Relaxed point defects in HgCd5O6 (C2/m)

Each is one defect in a periodic cell, named by the atoms that it adds and removes. Nearby atoms may have rearranged, and its site needn't be the most stable one. Unless it was free, the lattice is the bulk crystal's, which may come from another functional.

One interstitial O atom (Cd20Hg4O25), relaxed in r2SCAN with the lattice free:
49
Lattice="-4.9205 -5.0697 5.625 -9.8948 -0.088 11.1215 -1.8163 0.1502 -11.0577" pbc="T T T"
O -4.808 -1.563 -6.879
Hg -3.833 0.074 -5.583
Hg -6.659 -4.794 -5.299
O -2.873 -1.69 -4.206
O -5.764 -3.23 -4.126
O -5.884 0.004 -4.054
Cd -4.786 -1.583 -2.778
Cd -7.763 -3.297 -2.657
Cd -7.758 0.074 -2.741
O -6.703 -4.906 -1.41
O -9.771 -3.174 -1.352
O -6.77 -1.569 -1.294
Cd -5.828 -3.317 0.023
Cd -8.835 -1.621 0.046
Hg -5.862 0.02 -0.036
Cd -3.08 -1.647 0.1
Cd -11.594 -3.409 0.179
O -7.836 -3.312 1.361
O -4.894 -1.798 1.493
O -7.967 -0.042 1.466
O -2.116 -0.047 1.51
O -10.669 -1.782 1.569
Cd -6.868 -4.918 2.703
Cd -3.939 -3.417 2.827
Cd -6.859 -1.663 2.78
Cd -12.727 -1.632 2.787
Cd -9.789 -0.009 2.831
Cd -9.761 -3.357 2.888
O -8.661 -4.992 4.114
O -5.921 -3.281 4.133
O -11.788 -3.209 4.149
O -14.568 -4.985 4.191
O -8.76 -1.654 4.251
Cd -4.953 -1.711 5.526
Cd -7.8 -3.429 5.57
Cd -13.686 -3.346 5.563
Cd -10.801 -1.692 5.567
O -9.839 -3.48 6.822
O -9.912 -0.043 6.895
O -6.809 -1.882 6.997
Cd -8.723 -1.716 8.194
Cd -11.879 -3.503 8.285
Cd -8.894 -5.07 8.399
O -10.779 -1.738 9.028
O -10.741 -5.031 9.714
O -13.79 -3.264 9.7
O -10.828 -1.706 10.475
Hg -12.777 -5.07 11.153
O -11.892 -3.525 12.545

One interstitial He atom (Cd30HeHg6O36), relaxed in r2SCAN with the lattice free:
73
Lattice="0.1022 10.0252 0.2284 8.7614 -4.9237 -0.226 10.0073 -0.149 -11.1374" pbc="T T T"
Cd 12.912 -1.745 -11.199
Cd 18.786 1.655 -11.197
Hg 15.862 -0.091 -11.147
Cd 15.585 6.412 -11.039
O 13.865 3.377 -9.842
O 16.581 -1.45 -9.666
O 13.691 0.066 -9.694
O 10.957 1.829 -9.7
O 16.865 1.866 -9.714
O 10.935 8.421 -9.691
O 16.697 5.154 -9.65
O 10.858 5.068 -9.537
O 13.88 6.804 -9.522
Cd 14.731 -1.613 -8.392
Cd 11.847 0.027 -8.424
Cd 8.938 1.675 -8.421
Cd 14.828 1.668 -8.437
Cd 11.904 3.358 -8.285
Cd 14.85 5.022 -8.294
Cd 11.92 6.671 -8.254
Cd 8.97 5.016 -8.205
Cd 9.004 8.38 -8.169
O 12.769 -1.769 -7.134
O 9.998 -0.043 -7.147
O 12.864 1.681 -6.986
O 9.887 3.21 -7.004
O 12.974 4.971 -6.995
O 6.978 8.19 -6.867
O 7 1.568 -6.847
O 7.066 4.965 -6.85
O 10.003 6.675 -6.839
Cd 13.75 -3.334 -5.752
Cd 10.872 -1.649 -5.72
Hg 13.803 0.037 -5.694
Hg 7.936 -0.026 -5.63
Cd 10.857 1.673 -5.639
Cd 7.988 3.305 -5.546
Hg 10.921 5.003 -5.547
Cd 7.978 6.657 -5.478
Cd 5.101 8.291 -5.382
O 8.858 -1.627 -4.405
O 11.853 -3.215 -4.337
O 11.86 3.358 -4.262
O 11.748 0.073 -4.247
O 8.985 1.778 -4.152
O 5.962 3.289 -4.178
O 8.896 5 -4.17
O 5.86 -0.013 -4.103
O 6.077 6.752 -4.021
Cd 9.894 -3.375 -3.079
Cd 6.929 -1.722 -2.874
Cd 9.873 0.021 -2.946
Cd 4.016 -0.094 -2.818
Cd 6.963 1.582 -2.846
Cd 4.042 3.294 -2.765
Cd 9.893 3.377 -2.802
Cd 6.995 4.947 -2.811
Cd 4.06 6.611 -2.729
O 8.049 -3.545 -1.806
O 2.171 -0.125 -1.55
O 8.033 -0.116 -1.598
O 4.903 -1.894 -1.544
O 2.082 3.161 -1.495
O 7.856 3.174 -1.527
O 5.104 4.896 -1.482
O 5.02 1.553 -1.324
O 2.096 6.59 -1.173
He 7.153 -2.158 -0.423
Hg 8.74 -4.865 -0.301
Cd 2.948 1.681 -0.051
Cd 5.94 3.386 -0.05
Cd 0.384 3.536 0.033
Hg 2.977 5.057 0.06

One interstitial B atom (BCd30Hg6O36), relaxed in r2SCAN with the lattice free:
73
Lattice="0.0348 -10.1113 0.1056 -8.7881 -5.0254 0.0952 9.9128 0.0816 -11.0446" pbc="T T T"
Hg 4.072 -10.023 -10.904
Cd 6.798 -11.719 -10.79
Cd 1.242 -8.518 -10.795
Hg 1.363 -14.7 -10.557
O 4.982 -8.439 -9.663
O 7.927 -3.339 -9.708
O 7.784 -10.13 -9.46
O 2.136 -6.883 -9.479
O 7.979 -6.82 -9.518
O 4.892 -5.063 -9.523
O 2.151 -13.256 -9.393
O 5.021 -11.902 -9.399
O 1.97 -10.139 -9.378
Cd 0.115 -6.673 -8.23
Cd 5.973 -6.692 -8.239
Cd 5.968 -3.379 -8.204
Cd 3.086 -11.698 -8.069
Cd 0.094 -10.066 -8.105
Cd 5.98 -10.066 -8.139
Cd 3.051 -8.415 -8.122
Cd 3.082 -5.058 -8.15
Cd 0.069 -13.409 -8.005
O 1.161 -4.966 -6.94
O 3.965 -3.285 -6.886
O -1.904 -13.305 -6.758
O -1.773 -10.02 -6.808
O 4.12 -10.026 -6.846
O 1.012 -8.281 -6.819
O -1.835 -6.682 -6.775
O 4.017 -6.726 -6.796
O 1.092 -11.729 -6.654
Hg -0.873 -5.036 -5.48
Hg 4.957 -5.041 -5.476
Cd 2.053 -3.366 -5.491
Cd 4.951 -1.677 -5.547
Hg 2.046 -10.044 -5.409
Cd -0.865 -8.361 -5.423
Cd 4.978 -8.389 -5.447
Cd 2.018 -6.704 -5.434
Cd -0.908 -11.742 -5.347
O 2.989 -8.405 -4.097
O -2.868 -8.343 -4.103
O 0.036 -3.363 -4.141
O 3.088 -1.802 -4.128
O 0.134 -6.805 -4.009
O -2.999 -5.103 -4.039
O 2.924 -5.07 -4.001
O -2.816 -11.842 -3.949
O -0.032 -10.16 -3.848
Cd -1.99 -3.512 -2.855
Cd 1.193 -1.634 -2.919
Cd -1.972 -9.93 -2.764
Cd -1.904 -6.677 -2.71
Cd -4.821 -5.02 -2.699
Cd 1.027 -5.018 -2.714
Cd -4.803 -11.74 -2.628
Cd -4.833 -8.408 -2.608
Cd 1.036 -8.412 -2.638
O -0.99 -8.219 -1.385
O -0.845 -4.983 -1.392
O -6.637 -4.943 -1.433
O -3.9 -3.223 -1.378
O -1.148 -1.985 -1.434
O -3.695 -10.067 -1.349
O -6.927 -8.21 -1.345
O -3.875 -6.719 -1.237
O -6.747 -11.689 -1.118
B -0.57 -1.073 -0.849
Hg -2.929 -5.068 0.049
Cd -5.783 -3.374 0.04
Cd -2.88 -8.446 0.099
Cd -5.893 -6.732 0.083
Cd -0.04 -6.689 0.056

One interstitial C atom (CCd30Hg6O36, net moment 0.8 μB), relaxed in r2SCAN with the lattice free:
73
Lattice="0.0169 10.0954 0.1171 8.7579 -5.0333 -0.099 9.8663 -0.1117 -11.0517" pbc="T T T"
Cd 9.988 3.443 -10.862
Cd 15.48 6.61 -10.846
Hg 9.979 9.792 -10.815
O 13.694 3.355 -9.759
O 16.633 -1.732 -9.737
O 16.667 1.72 -9.651
O 13.628 -0.021 -9.642
O 10.849 1.739 -9.618
O 16.524 5.018 -9.581
O 10.833 8.289 -9.56
O 10.707 5.063 -9.471
O 13.708 6.792 -9.477
Cd 14.682 -1.696 -8.305
Cd 11.785 -0.041 -8.291
Cd 8.854 1.596 -8.325
Cd 14.691 1.609 -8.344
Cd 11.779 3.314 -8.238
Cd 8.825 4.995 -8.2
Cd 14.683 4.976 -8.233
Cd 11.768 6.654 -8.187
Cd 8.822 8.35 -8.161
O 12.69 -1.792 -6.983
O 9.892 -0.085 -7.007
O 6.898 1.618 -6.895
O 12.749 1.641 -6.925
O 9.788 3.204 -6.929
O 12.806 4.944 -6.924
O 6.952 4.961 -6.902
O 6.839 8.257 -6.857
O 9.801 6.705 -6.818
Cd 13.683 -3.415 -5.652
Cd 10.783 -1.729 -5.593
Hg 7.881 -0.068 -5.582
Hg 13.686 -0.052 -5.583
Cd 10.777 1.601 -5.536
Cd 7.889 3.251 -5.547
Cd 13.706 3.282 -5.54
Hg 10.797 4.94 -5.538
Cd 7.854 6.653 -5.474
O 11.8 -3.343 -4.24
O 8.798 -1.787 -4.195
O 5.897 3.249 -4.175
O 11.773 3.235 -4.154
O 11.684 -0.06 -4.107
O 5.786 0.002 -4.149
O 8.879 1.65 -4.123
O 8.785 4.937 -4.142
O 5.995 6.737 -4.023
Cd 9.93 -3.506 -3.021
Cd 6.796 -1.589 -2.934
Cd 6.859 4.821 -2.894
Cd 3.961 -0.086 -2.798
Cd 9.782 -0.1 -2.81
Cd 6.865 1.58 -2.803
Cd 9.814 3.275 -2.77
Cd 3.943 3.311 -2.718
Cd 3.997 6.629 -2.709
C 8.156 -3.942 -1.524
O 4.877 -1.839 -1.454
O 2.131 -0.156 -1.527
O 7.912 -0.092 -1.478
O 7.813 3.142 -1.493
O 5.119 4.99 -1.457
O 4.89 1.65 -1.364
O 1.856 3.122 -1.441
O 7.537 -2.954 -1.194
O 2.035 6.585 -1.211
Cd 2.946 -1.684 -0.037
Hg 5.838 -0.006 -0.042
Cd 2.885 1.653 -0.03
Cd 8.734 1.664 -0.023
Cd 5.884 3.373 -0.021
Hg 2.936 5.02 0.033

One interstitial N atom (Cd30Hg6NO36, net moment 1.1 μB), relaxed in r2SCAN with the lattice free:
73
Lattice="0.0623 10.0459 0.1719 8.7527 -4.9688 -0.1604 9.9285 -0.1266 -11.124" pbc="T T T"
Hg 15.783 -0.088 -11.161
Cd 10.034 3.344 -10.943
Cd 15.688 6.601 -10.928
Hg 10.066 9.782 -10.773
O 16.643 -1.612 -9.794
O 13.792 3.352 -9.827
O 13.679 0.016 -9.695
O 16.785 1.784 -9.695
O 10.966 8.231 -9.673
O 10.98 1.798 -9.578
O 10.777 5.024 -9.541
O 16.583 5.034 -9.517
O 13.866 6.789 -9.543
Cd 14.739 -1.669 -8.38
Cd 11.857 -0.019 -8.358
Cd 8.928 1.59 -8.354
Cd 14.762 1.62 -8.412
Cd 11.857 3.34 -8.255
Cd 14.759 4.973 -8.272
Cd 11.874 6.629 -8.261
Cd 8.913 4.974 -8.227
Cd 8.911 8.312 -8.141
O 12.752 -1.8 -7.09
O 9.983 -0.114 -7.108
O 9.821 3.173 -6.961
O 12.906 4.946 -6.983
O 12.808 1.637 -6.934
O 7.033 4.907 -6.923
O 6.903 8.148 -6.868
O 6.982 1.554 -6.835
O 9.935 6.625 -6.815
Cd 13.714 -3.367 -5.71
Cd 10.849 -1.682 -5.667
Hg 7.916 -0.042 -5.613
Hg 13.74 -0.014 -5.645
Cd 10.813 1.631 -5.571
Cd 7.951 3.277 -5.535
Hg 10.849 4.962 -5.539
Cd 7.901 6.636 -5.47
Cd 5.022 8.287 -5.423
O 8.825 -1.64 -4.376
O 11.854 -3.227 -4.284
O 11.701 0.029 -4.16
O 5.918 3.263 -4.202
O 11.791 3.348 -4.228
O 5.796 0.017 -4.119
O 8.94 1.744 -4.102
O 8.811 5.004 -4.122
O 5.979 6.729 -4.057
Cd 9.954 -3.416 -3.075
Cd 6.799 -1.589 -2.919
Cd 9.814 -0.04 -2.85
Cd 6.876 4.85 -2.866
Cd 3.97 -0.06 -2.795
Cd 6.907 1.602 -2.816
Cd 9.835 3.345 -2.757
Cd 3.981 3.319 -2.702
Cd 4.024 6.617 -2.699
O 7.891 -3.379 -2.103
O 4.89 -1.848 -1.506
O 2.122 -0.121 -1.534
O 7.953 -0.093 -1.523
O 1.936 3.138 -1.453
O 7.821 3.185 -1.497
O 5.105 4.943 -1.447
O 4.952 1.61 -1.322
O 2.084 6.576 -1.193
N 7.867 -3.436 -0.782
Cd 2.967 -1.651 -0.064
Cd 8.755 1.7 -0.056
Cd 2.884 1.682 -0.006
Cd 5.925 3.409 0.008
Hg 2.97 5.027 0.057

One interstitial Cl atom (Cd30ClHg6O36, net moment 0.9 μB), relaxed in r2SCAN with the lattice free:
73
Lattice="8.77 5.0665 0.0469 8.7761 -5.0779 0.0436 9.7662 -0.0093 -11.0058" pbc="T T T"
Cd 15.673 3.21 -10.956
Cd 15.659 -3.306 -10.922
Hg 21.364 -0.045 -10.801
O 19.539 -0.053 -9.665
O 19.587 -3.402 -9.613
O 16.702 -1.75 -9.605
O 13.636 -0.074 -9.607
O 16.724 1.631 -9.623
O 19.594 3.239 -9.582
O 22.544 -1.971 -9.454
O 25.503 -0.084 -9.521
O 22.524 1.827 -9.401
Cd 17.634 -3.487 -8.274
Cd 20.567 -1.791 -8.266
Cd 11.753 -0.073 -8.291
Cd 23.498 -0.087 -8.33
Cd 17.638 -0.048 -8.288
Cd 14.691 -1.694 -8.164
Cd 14.716 1.569 -8.219
Cd 20.553 1.667 -8.214
Cd 17.63 3.322 -8.235
O 18.626 -1.789 -6.981
O 9.876 -0.073 -6.982
O 21.562 -0.118 -6.992
O 15.673 -3.447 -6.912
O 15.761 -0.068 -6.933
O 18.599 1.611 -6.873
O 12.656 1.684 -6.911
O 15.67 3.304 -6.932
O 12.707 -1.751 -6.814
Cd 13.604 -3.627 -5.676
Cd 16.832 -1.761 -5.659
Cd 13.708 3.351 -5.561
Cd 10.742 -1.744 -5.523
Hg 7.838 -0.057 -5.544
Hg 19.547 -0.056 -5.488
Hg 13.549 0.12 -5.509
Cd 10.725 1.622 -5.547
Cd 16.621 1.64 -5.518
O 14.705 1.763 -4.276
Cl 14.731 -1.875 -4.232
O 11.503 -0.047 -4.187
O 8.802 1.692 -4.158
O 11.719 3.349 -4.178
O 11.762 -3.418 -4.12
O 8.802 -1.798 -4.142
O 17.522 -0.064 -4.06
O 5.8 -0.049 -4.111
Cd 9.752 -3.459 -2.778
Cd 6.811 -1.744 -2.816
Cd 9.761 -0.053 -2.757
Cd 3.903 -0.04 -2.78
Cd 12.58 1.738 -2.799
Cd 9.731 3.347 -2.774
Cd 12.455 -1.811 -2.663
Cd 15.782 0.077 -2.628
Cd 6.909 1.458 -2.647
O 13.667 -0.065 -2.394
O 7.741 -3.321 -1.391
O 10.626 -1.871 -1.396
O 4.846 -1.758 -1.439
O 7.903 -0.101 -1.399
O 1.966 -0.049 -1.431
O 4.861 1.65 -1.415
O 10.666 1.753 -1.443
O 7.739 3.263 -1.422
O 13.573 -0.037 -0.4
Cd 8.797 -1.778 -0.008
Hg 5.849 -0.069 0.021
Cd 2.958 1.629 0.008
Cd 8.818 1.677 -0.022
Cd 11.732 3.303 0.036
Hg 8.818 5.003 0.015

One interstitial F atom (Cd30FHg6O36, net moment 1 μB), relaxed in r2SCAN with the lattice free:
73
Lattice="0.0906 10.0195 0.1495 8.8211 -4.9308 -0.2204 10.1103 -0.0748 -11.1884" pbc="T T T"
Hg 16.001 0.027 -11.212
Cd 16.102 3.336 -11.234
Cd 15.989 6.587 -11.111
Hg 10.208 9.854 -10.899
O 16.873 -1.548 -10.019
O 14.019 3.405 -9.962
O 13.91 0.073 -9.793
O 17.06 1.863 -9.816
O 11.185 8.302 -9.812
O 11.202 1.837 -9.736
O 10.98 5.012 -9.659
O 16.826 5.078 -9.611
O 14.089 6.843 -9.622
Cd 15.016 -1.62 -8.514
Cd 12.053 0.036 -8.535
Cd 9.127 1.611 -8.487
Cd 14.985 1.662 -8.516
Cd 12.035 3.386 -8.383
Cd 14.981 5.003 -8.401
Cd 12.103 6.651 -8.408
Cd 9.124 4.984 -8.339
Cd 9.101 8.332 -8.202
O 10.219 -0.061 -7.31
O 13.063 -1.634 -7.093
O 12.973 1.701 -7.1
O 9.966 3.16 -7.099
O 13.13 4.994 -7.117
O 7.256 4.916 -7.041
O 10.235 6.621 -6.977
O 7.032 8.107 -6.92
O 7.051 1.585 -6.839
Cd 11.067 -1.624 -5.806
Hg 13.862 -0.042 -5.824
Hg 8.055 0.059 -5.748
Cd 10.945 1.663 -5.692
Cd 8.088 3.343 -5.592
Hg 11.015 5.003 -5.644
Cd 5.069 1.579 -5.533
Cd 8.077 6.678 -5.538
Cd 5.158 8.29 -5.46
O 9.16 -1.389 -4.756
O 11.936 3.415 -4.387
O 5.766 6.396 -4.357
O 11.984 -3.167 -4.344
O 11.805 0.097 -4.261
O 9.062 1.843 -4.16
O 6.039 3.295 -4.209
O 8.981 5.001 -4.21
O 5.853 -0.024 -4.102
F 7.875 7.098 -3.278
Cd 9.961 -3.363 -3.08
Cd 9.91 -0.014 -3.008
Cd 7.03 1.68 -2.902
Cd 3.951 -0.018 -2.841
Cd 4.052 3.343 -2.765
Cd 9.955 3.383 -2.831
Cd 7.037 5.022 -2.788
Cd 4.02 6.579 -2.773
Cd 6.696 -1.382 -2.538
O 4.799 -1.9 -1.55
O 8.121 0.019 -1.6
O 2.124 -0.099 -1.534
O 1.967 3.132 -1.519
O 7.903 3.238 -1.538
O 5.149 4.912 -1.504
O 5.031 1.576 -1.345
O 2.11 6.562 -1.215
O 7.836 -3.476 -1.022
Cd 2.973 -1.652 -0.082
Cd 2.931 1.691 -0.057
Cd 8.861 1.715 -0.13
Cd 0.08 3.322 0.029
Hg 2.992 5.011 0.001
